Relaxed structures: I4/mcm CsN3(112) on F-43m InP(100)

2 cells of CsN3(112) on 6 of InP(100), with [11-1] along [001]; the film is strained by −3.2% and −3.9% in the plane and +2.9% along its normal. The learned potential PET-MAD placed the film on the substrate, for up to three pairs of terminations. DFT then relaxed up to 6 Å on each side of the interface, with the rest of the substrate held and the rest of the film rigid, and the same atoms of each slab alone.

The interface (24 Cs, 48 In, 72 N and 48 P atoms), relaxed in r2SCAN+rVV10:
192
Lattice="4.162 4.162 0 -12.4861 12.4861 0 0 0 53.76" pbc="T T F"
In -0.001 0.005 6.598
In -4.163 4.167 6.598
In -8.325 8.329 6.598
P 0.001 2.387 6.805
P 0.001 5.946 6.803
P -4.161 6.549 6.805
P -4.161 10.108 6.803
P -8.323 10.711 6.805
P -8.323 14.27 6.803
In 2.082 2.08 8.358
In -2.08 6.242 8.358
In 2.078 6.243 8.359
In -6.242 10.404 8.358
In -2.084 10.405 8.359
In -6.247 14.567 8.359
P -2.088 4.161 9.846
P 2.088 4.16 9.847
P -6.25 8.323 9.846
P -2.074 8.322 9.847
P -10.412 12.485 9.846
P -6.236 12.485 9.847
In 0 0 11.31
In -4.162 4.162 11.31
In 0 4.162 11.31
In -8.324 8.324 11.31
In -4.162 8.324 11.31
In -8.324 12.486 11.31
P 0 2.081 12.781
P -4.162 6.243 12.781
P 0 6.243 12.781
P -8.324 10.405 12.781
P -4.162 10.405 12.781
P -8.324 14.567 12.781
In -2.081 2.081 14.253
In 2.081 2.081 14.253
In -6.243 6.243 14.253
In -2.081 6.243 14.253
In -10.405 10.405 14.253
In -6.243 10.405 14.253
P -2.081 4.162 15.725
P 2.081 4.162 15.725
P -6.243 8.324 15.725
P -2.081 8.324 15.725
P -10.405 12.486 15.725
P -6.243 12.486 15.725
In 0 0 17.196
In -4.162 4.162 17.196
In 0 4.162 17.196
In -8.324 8.324 17.196
In -4.162 8.324 17.196
In -8.324 12.486 17.196
P 0 2.081 18.667
P -4.162 6.243 18.667
P 0 6.243 18.667
P -8.324 10.405 18.667
P -4.162 10.405 18.667
P -8.324 14.567 18.667
In -2.081 2.081 20.139
In 2.081 2.081 20.139
In -6.243 6.243 20.139
In -2.081 6.243 20.139
In -10.405 10.405 20.139
In -6.243 10.405 20.139
P -2.081 4.162 21.61
P 2.081 4.162 21.61
P -6.243 8.324 21.61
P -2.081 8.324 21.61
P -10.405 12.486 21.61
P -6.243 12.486 21.61
In 0 0 23.082
In -4.162 4.162 23.082
In 0 4.162 23.082
In -8.324 8.324 23.082
In -4.162 8.324 23.082
In -8.324 12.486 23.082
P -8.32 10.412 24.533
P -4.179 10.397 24.534
P -8.336 14.559 24.543
P -0.017 2.097 24.557
P -4.123 6.237 24.566
P -0.002 6.233 24.579
In 2.07 2.145 26.028
In -6.253 10.425 26.018
In -2.081 10.362 25.974
In -6.239 14.557 25.992
In -2.059 6.169 26.106
In 2.077 6.232 26.078
P -6.591 8.297 27.459
P -10.707 12.486 27.467
P 2.408 4.185 27.624
P -1.876 8.324 27.588
P -5.983 12.499 27.602
P -2.311 4.102 27.681
In -4.254 8.343 28.038
In -8.366 12.527 28.017
In 0.067 4.015 28.313
N 0.843 2.234 29.919
N -4.719 8.301 30.407
N -8.441 12.616 30.463
N -0.387 4.833 30.601
Cs -4.839 5.189 30.716
Cs -8.004 8.454 30.702
Cs -11.504 11.586 30.671
Cs -1.95 2.081 30.846
N 1.497 2.634 30.815
N -1.218 5.654 30.819
N -7.584 11.947 30.953
N -2.031 6.452 31.053
N -4.177 9.01 31.184
N -6.753 11.285 31.424
N 2.151 3.027 31.708
N -3.648 9.71 31.955
N -9.822 9.894 32.894
N 0.546 7.574 33.091
N -0.756 1.647 33.805
N -6.783 8.094 33.786
N -9.27 10.303 33.849
Cs -8.727 13.691 33.801
N 0.041 0.786 33.94
N -3.05 3.956 33.969
Cs 0.539 4.488 34.045
N -6.079 7.163 33.961
Cs -2.493 7.553 33.954
N -5.38 6.234 34.14
N -11.652 12.415 34.074
Cs -5.544 10.94 34.213
N -2.482 4.494 34.846
N -8.718 10.712 34.806
N 1.998 2.403 36.204
N -4.245 8.646 36.204
N -0.979 7.259 36.742
N -7.222 13.502 36.742
Cs -1.294 2.401 36.922
Cs -7.537 8.644 36.922
N 2.487 3.054 37.063
N -0.631 6.186 37.055
N -3.756 9.297 37.063
N -6.874 12.429 37.055
Cs -4.152 5.798 37.213
Cs -10.395 12.041 37.213
N -0.293 5.105 37.372
N -6.536 11.348 37.372
N 2.964 3.713 37.923
N -3.279 9.956 37.923
N -2.913 3.736 39.302
N -9.156 9.979 39.302
N 0.354 2.349 39.84
N -5.889 8.592 39.84
Cs -2.043 7.896 40.02
Cs -8.286 14.139 40.02
N 0.701 1.275 40.153
N -2.424 4.387 40.161
N -5.542 7.518 40.153
N -8.667 10.63 40.161
Cs 1.343 5.05 40.311
Cs -4.901 11.293 40.311
N -5.203 6.438 40.47
N -11.446 12.681 40.47
N -1.946 5.046 41.021
N -8.189 11.289 41.021
N 2.482 2.912 42.404
N -3.761 9.155 42.404
Cs -0.584 2.925 43.171
Cs -6.827 9.168 43.171
N 3.039 3.449 43.286
N -0.939 7.409 43.273
N -3.204 9.692 43.286
N -7.182 13.652 43.273
Cs -3.824 6.096 43.36
N -0.112 6.579 43.366
Cs -10.067 12.339 43.36
N -6.355 12.822 43.366
N 0.713 5.747 43.456
N -5.53 11.99 43.456
N 3.596 3.99 44.167
N -2.647 10.233 44.167
N -2.625 4.079 45.571
N -8.868 10.322 45.571
N 1.192 2.303 45.705
N -5.051 8.546 45.705
N -1.821 4.498 46.33
N -8.064 10.741 46.33
N 1.232 1.333 46.373
N -5.011 7.576 46.373
Cs -1.722 7.952 46.362
Cs -7.965 14.195 46.362
Cs 2.03 5.247 46.54
Cs -4.214 11.49 46.54
N -4.95 6.606 47.031
N -11.194 12.849 47.031
N -1.021 4.914 47.079
N -7.264 11.157 47.079

The strained slab of I4/mcm CsN3(112) alone (24 Cs and 72 N atoms), relaxed in r2SCAN+rVV10:
96
Lattice="4.162 4.162 0 -12.4861 12.4861 0 0 0 30.24" pbc="T T F"
N 0.938 2.453 6.692
N -1.251 7.016 6.661
N -5.302 8.697 6.693
N -7.486 13.258 6.655
Cs -2.094 2.144 7.258
N -1.273 6.064 7.35
Cs -8.335 8.389 7.258
N -7.513 12.309 7.348
N 1.762 2.864 7.42
Cs -4.604 5.683 7.417
N -4.48 9.109 7.421
Cs -10.846 11.926 7.415
N -1.309 5.112 8.048
N -7.554 11.358 8.048
N 2.59 3.282 8.156
N -3.652 9.528 8.159
N 0.507 7.56 9.598
N -5.735 13.805 9.597
N -0.784 1.65 10.275
N -7.026 7.894 10.276
N 0.047 0.82 10.383
N -6.196 7.064 10.384
Cs -2.468 7.517 10.368
Cs -8.71 13.761 10.368
N -3.093 3.943 10.476
N -5.368 6.234 10.493
N -9.335 10.186 10.476
N -11.61 12.478 10.491
Cs 0.52 4.463 10.551
Cs -5.723 10.708 10.551
N -2.532 4.486 11.356
N -8.775 10.729 11.356
N 1.902 2.351 12.712
N -4.341 8.594 12.712
N -1.074 7.206 13.25
N -7.317 13.449 13.25
Cs -1.39 2.349 13.429
Cs -7.633 8.592 13.429
N 2.392 3.001 13.57
N -0.726 6.133 13.563
N -3.852 9.244 13.57
N -6.97 12.376 13.563
Cs -4.247 5.745 13.72
Cs -10.491 11.988 13.72
N -0.388 5.052 13.88
N -6.631 11.296 13.88
N 2.869 3.661 14.43
N -3.374 9.904 14.43
N -3.008 3.683 15.81
N -9.251 9.926 15.81
N 0.259 2.296 16.348
N -5.984 8.539 16.348
Cs -2.138 7.843 16.527
Cs -8.381 14.086 16.527
N 0.606 1.223 16.661
N -2.519 4.334 16.668
N -5.637 7.466 16.661
N -8.762 10.577 16.668
Cs 1.247 4.997 16.818
Cs -4.996 11.24 16.818
N -5.299 6.385 16.978
N -11.542 12.628 16.978
N -2.042 4.993 17.528
N -8.285 11.236 17.528
N 2.387 2.859 18.911
N -3.856 9.102 18.911
Cs -0.679 2.872 19.678
Cs -6.922 9.115 19.678
N 2.944 3.396 19.793
N -1.035 7.356 19.78
N -3.299 9.64 19.793
N -7.278 13.599 19.78
Cs -3.92 6.043 19.867
N -0.208 6.527 19.873
Cs -10.163 12.286 19.867
N -6.451 12.77 19.873
N 0.618 5.694 19.964
N -5.625 11.937 19.964
N 3.5 3.938 20.674
N -2.743 10.181 20.674
N -2.721 4.026 22.078
N -8.964 10.269 22.078
N 1.097 2.251 22.212
N -5.146 8.493 22.212
N -1.916 4.445 22.837
N -8.159 10.688 22.837
N 1.137 1.28 22.88
N -5.106 7.523 22.88
Cs -1.817 7.899 22.869
Cs -8.06 14.142 22.869
Cs 1.934 5.194 23.047
Cs -4.309 11.437 23.047
N -5.046 6.553 23.538
N -11.289 12.796 23.538
N -1.117 4.861 23.587
N -7.36 11.104 23.587

The interface (24 Cs, 48 In, 72 N and 48 P atoms), relaxed in r2SCAN+rVV10:
192
Lattice="4.162 4.162 0 -12.4861 12.4861 0 0 0 56" pbc="T T F"
P 0.004 6.188 6.552
P -4.158 10.35 6.552
P -8.32 14.512 6.552
In -1.606 6.25 8.375
In 1.602 6.253 8.385
In -5.768 10.412 8.375
In -2.56 10.415 8.385
In -9.93 14.574 8.375
In -6.722 14.577 8.385
P -2.086 4.17 9.786
P 2.081 4.167 9.783
P -6.248 8.332 9.786
P -2.081 8.329 9.783
P -10.41 12.494 9.786
P -6.243 12.491 9.783
In -0.003 0.025 11.281
In -0.002 4.137 11.277
In -4.165 4.187 11.281
In -8.328 8.349 11.281
In -4.164 8.3 11.277
In -8.326 12.461 11.277
P 0 2.081 12.746
P -4.162 6.243 12.746
P 0 6.243 12.746
P -8.324 10.405 12.746
P -4.162 10.405 12.746
P -8.324 14.567 12.746
In -2.081 2.081 14.217
In 2.081 2.081 14.217
In -6.243 6.243 14.217
In -2.081 6.243 14.217
In -10.405 10.405 14.217
In -6.243 10.405 14.217
P -2.081 4.162 15.689
P 2.081 4.162 15.689
P -6.243 8.324 15.689
P -2.081 8.324 15.689
P -10.405 12.486 15.689
P -6.243 12.486 15.689
In 0 0 17.16
In -4.162 4.162 17.16
In 0 4.162 17.16
In -8.324 8.324 17.16
In -4.162 8.324 17.16
In -8.324 12.486 17.16
P 0 2.081 18.632
P -4.162 6.243 18.632
P 0 6.243 18.632
P -8.324 10.405 18.632
P -4.162 10.405 18.632
P -8.324 14.567 18.632
In -2.081 2.081 20.103
In 2.081 2.081 20.103
In -6.243 6.243 20.103
In -2.081 6.243 20.103
In -10.405 10.405 20.103
In -6.243 10.405 20.103
P -2.081 4.162 21.575
P 2.081 4.162 21.575
P -6.243 8.324 21.575
P -2.081 8.324 21.575
P -10.405 12.486 21.575
P -6.243 12.486 21.575
In 0 0 23.046
In -4.162 4.162 23.046
In 0 4.162 23.046
In -8.324 8.324 23.046
In -4.162 8.324 23.046
In -8.324 12.486 23.046
P 0 2.081 24.518
P -4.162 6.243 24.518
P 0 6.243 24.518
P -8.324 10.405 24.518
P -4.162 10.405 24.518
P -8.324 14.567 24.518
In -2.075 2.137 25.976
In 2.112 2.211 25.989
In -2.092 6.225 25.972
In -6.215 10.348 25.998
In -2.104 10.333 26.003
In -6.271 14.58 26.013
P -2.084 4.173 27.441
P -6.165 8.249 27.519
P -2.072 8.268 27.491
P -6.231 12.445 27.494
P -10.388 12.593 27.461
P 2.028 4.259 27.579
In 0.002 0.907 28.642
In -4.059 7.368 28.797
In -8.245 8.725 28.876
In -8.337 12.009 28.881
In -0.164 4.977 28.99
In 0.04 7.965 29.028
P 0.498 2.768 30.323
P -3.989 5.769 30.614
P -8.716 10.355 30.628
N -0.841 2.394 31.513
N -10.258 12.982 32.486
N -0.569 2.429 32.691
Cs -0.719 5.856 32.833
N -3.661 11.729 32.843
Cs -3.633 8.713 32.964
Cs -6.671 12.216 33.096
Cs -9.165 15.665 33.1
N -10.227 12.047 33.2
N -7.202 8.378 33.414
N -3.029 4.006 33.533
N -3.958 4.724 33.681
N -0.386 2.457 33.823
N -4.884 5.427 33.818
N -10.242 11.108 33.912
N -6.572 9.195 33.995
N -2.251 7.035 35.316
N -8.431 13.489 35.36
N 0.585 5.33 36.026
N 2.367 3.786 36.078
N 1.476 4.56 36.054
N -5.579 11.704 36.142
Cs -5.355 7.146 36.227
N -1.716 7.598 36.201
Cs -11.373 13.359 36.226
Cs -8.423 10.345 36.347
N -4.805 10.823 36.279
N -7.894 14.007 36.269
N -4.036 9.947 36.423
Cs -2.28 4.067 36.479
N -1.181 8.15 37.092
N -7.359 14.525 37.181
N -0.84 1.956 38.52
N -7.083 8.199 38.52
N -3.816 6.812 39.058
N -10.059 13.055 39.058
Cs 0.03 6.116 39.237
Cs -6.213 12.359 39.237
N -0.351 2.607 39.378
N -3.469 5.738 39.371
N -6.594 8.85 39.378
N -9.712 11.981 39.371
Cs -2.828 9.513 39.528
Cs -9.071 15.756 39.528
N -3.131 4.658 39.688
N -9.373 10.901 39.688
N 0.126 3.266 40.239
N -6.117 9.509 40.239
N -1.588 7.451 41.618
N -7.831 13.694 41.618
N 1.678 6.063 42.156
N -4.565 12.306 42.156
Cs -4.88 7.449 42.335
Cs -11.123 13.691 42.335
N 2.026 4.99 42.469
N -1.099 8.101 42.476
N -4.217 11.233 42.469
N -7.342 14.344 42.476
Cs -1.495 4.602 42.626
Cs -7.738 10.845 42.626
N 2.364 3.909 42.786
N -3.879 10.152 42.786
N -0.622 8.761 43.337
N -6.865 15.004 43.337
N -0.355 2.464 44.719
N -6.598 8.707 44.719
Cs 0.741 6.64 45.487
Cs -5.502 12.883 45.487
N 0.202 3.002 45.602
N -3.777 6.961 45.588
N -6.042 9.245 45.602
N -10.02 13.204 45.588
N -2.95 6.132 45.681
Cs -2.5 9.81 45.676
N -9.193 12.375 45.681
Cs -8.743 16.053 45.676
N -2.124 5.299 45.772
N -8.367 11.542 45.772
N 0.758 3.543 46.483
N -5.485 9.786 46.483
N -1.301 7.793 47.887
N -7.544 14.036 47.887
N -1.645 1.856 48.02
N -7.888 8.099 48.02
N -0.497 8.213 48.645
N -6.74 14.456 48.645
N 2.557 5.047 48.688
Cs -4.56 7.505 48.678
N -3.686 11.29 48.688
Cs -10.803 13.748 48.678
Cs -0.808 4.799 48.855
Cs -7.051 11.042 48.855
N 2.617 4.077 49.346
N -3.626 10.32 49.346
N -3.859 4.467 49.395
N -10.102 10.71 49.395
